Relaxed structures: Pm-3m LiTl(110) on Fm-3m LaBi(100)

4 cells of LiTl(110) on 3 of LaBi(100), with [001] along [001]; the film is strained by +2.5% and −3.3% in the plane and +1.2% along its normal. The learned potential PET-MAD placed the film on the substrate, for up to three pairs of terminations. DFT then relaxed up to 6 Å on each side of the interface, with the rest of the substrate held and the rest of the film rigid, and the same atoms of each slab alone.

The interface (12 Bi, 12 La, 20 Li and 20 Tl atoms), relaxed in r2SCAN+rVV10:
64
Lattice="4.6882 4.6882 0 -9.3764 4.6882 0 0 0 35.84" pbc="T T F"
Bi -0.005 0.016 6.633
Bi -4.693 4.704 6.633
Bi -0.005 4.704 6.633
La -2.348 2.364 6.767
La 2.341 2.364 6.767
La -2.348 7.052 6.767
La -0.002 0.012 9.922
La -4.69 4.701 9.922
La -0.002 4.701 9.922
Bi -2.351 2.354 9.979
Bi 2.337 2.354 9.979
Bi -2.351 7.042 9.979
Bi 0.008 0.008 13.219
Bi 0.01 4.689 13.218
La -2.335 7.037 13.241
La -2.339 2.351 13.258
Bi -4.68 4.692 13.279
La -7.019 7.035 13.259
La -0.019 4.732 16.45
La -4.626 9.335 16.448
Bi -2.327 7.03 16.488
Bi -2.266 2.291 16.616
Bi 2.312 2.397 16.623
La -4.668 4.685 16.575
Li -2.266 7.019 19.301
Tl -1.787 4.137 19.447
Tl -7.451 5.208 19.427
Tl 0.597 6.529 19.445
Tl -5.144 7.508 19.442
Li -1.142 1.195 19.479
Li 1.275 3.476 19.457
Li -4.623 4.672 19.92
Tl 0.096 2.31 21.884
Li -2.849 2.899 21.907
Tl 2.438 4.648 21.885
Li -0.457 5.209 21.945
Li -6.34 6.401 21.91
Li -4.037 8.786 21.941
Tl -5.812 3.427 22.024
Tl -3.376 5.88 22.012
Li -1.081 1.14 24.378
Li 1.263 3.484 24.378
Tl -1.667 4.07 24.378
Li -4.597 4.656 24.378
Tl -7.527 5.242 24.378
Tl 0.677 6.414 24.378
Li -2.253 7 24.378
Tl -5.183 7.586 24.378
Li -2.844 2.898 26.711
Li -0.5 5.242 26.711
Li -6.36 6.414 26.711
Li -4.016 8.758 26.711
Tl 0.089 2.309 26.891
Tl -5.772 3.481 26.891
Tl 2.433 4.653 26.891
Tl -3.427 5.825 26.891
Tl -1.674 4.064 29.2
Tl -7.534 5.236 29.2
Tl 0.67 6.408 29.2
Tl -5.19 7.58 29.2
Li -1.087 1.137 29.295
Li 1.257 3.481 29.295
Li -4.603 4.653 29.295
Li -2.259 6.997 29.295

The strained slab of Pm-3m LiTl(110) alone (20 Li and 20 Tl atoms), relaxed in r2SCAN+rVV10:
40
Lattice="4.6882 4.6882 0 -9.3764 4.6882 0 0 0 23.04" pbc="T T F"
Li -1.072 1.129 6.581
Li 1.271 3.475 6.583
Tl -1.661 4.06 6.633
Li -4.586 4.643 6.579
Tl -7.517 5.229 6.633
Tl 0.685 6.401 6.637
Li -2.246 6.991 6.582
Tl -5.177 7.573 6.634
Tl 0.102 2.3 9.023
Tl -5.757 3.473 9.027
Tl 2.447 4.647 9.029
Tl -3.415 5.819 9.026
Li -2.828 2.89 9.168
Li -0.485 5.229 9.167
Li -6.347 6.404 9.169
Li -4 8.748 9.165
Li -1.067 1.127 11.529
Li 1.277 3.471 11.529
Tl -1.653 4.057 11.529
Li -4.583 4.643 11.529
Tl -7.513 5.229 11.529
Tl 0.691 6.401 11.529
Li -2.239 6.987 11.529
Tl -5.169 7.573 11.529
Li -2.83 2.885 13.862
Li -0.486 5.229 13.862
Li -6.346 6.401 13.862
Li -4.002 8.745 13.862
Tl 0.103 2.296 14.042
Tl -5.757 3.468 14.042
Tl 2.447 4.64 14.042
Tl -3.413 5.812 14.042
Li -1.073 1.124 16.446
Li 1.272 3.468 16.446
Tl -1.66 4.051 16.351
Li -4.589 4.64 16.446
Tl -7.52 5.223 16.351
Tl 0.685 6.395 16.351
Li -2.245 6.984 16.446
Tl -5.176 7.567 16.351
